Relaxed crystal structures

PuPtP (P63/mmc), relaxed in r2SCAN:
{"group": "P6_3/mmc", "cell": {"a": 4.156, "c": 7.935}, "sites": [["Pu", "2a", 0, 0, 0], ["Pt", "2c", "1/3", "2/3", 0.25], ["P", "2d", "1/3", "2/3", 0.75]]}

PuPtP (P63/mmc), relaxed in r2SCAN:
{"group": "P6_3/mmc", "cell": {"a": 4.165, "c": 15.806}, "sites": [["Pu", "2a", 0, 0, 0], ["Pu", "2b", 0, 0, 0.25], ["Pt", "4f", "1/3", "2/3", 0.1259], ["P", "4f", "1/3", "2/3", 0.6234]]}

Mn3Pt12Ga (P4/mmm), relaxed in r2SCAN:
{"group": "P4/mmm", "cell": {"a": 3.913, "c": 15.612}, "sites": [["Mn", "1a", 0, 0, 0], ["Mn", "2g", 0, 0, 0.2502], ["Pt", "1c", 0.5, 0.5, 0], ["Pt", "1d", 0.5, 0.5, 0.5], ["Pt", "2h", 0.5, 0.5, 0.2504], ["Pt", "4i", 0, 0.5, 0.125], ["Pt", "4i", 0, 0.5, 0.3754], ["Ga", "1b", 0, 0, 0.5]]}

Mn3Pt12Ga (Im-3m), relaxed in r2SCAN:
{"group": "Im-3m", "cell": {"a": 7.821}, "sites": [["Ga", "2a", 0, 0, 0], ["Mn", "6b", 0, 0.5, 0.5], ["Pt", "24h", 0, 0.25, 0.25]]}
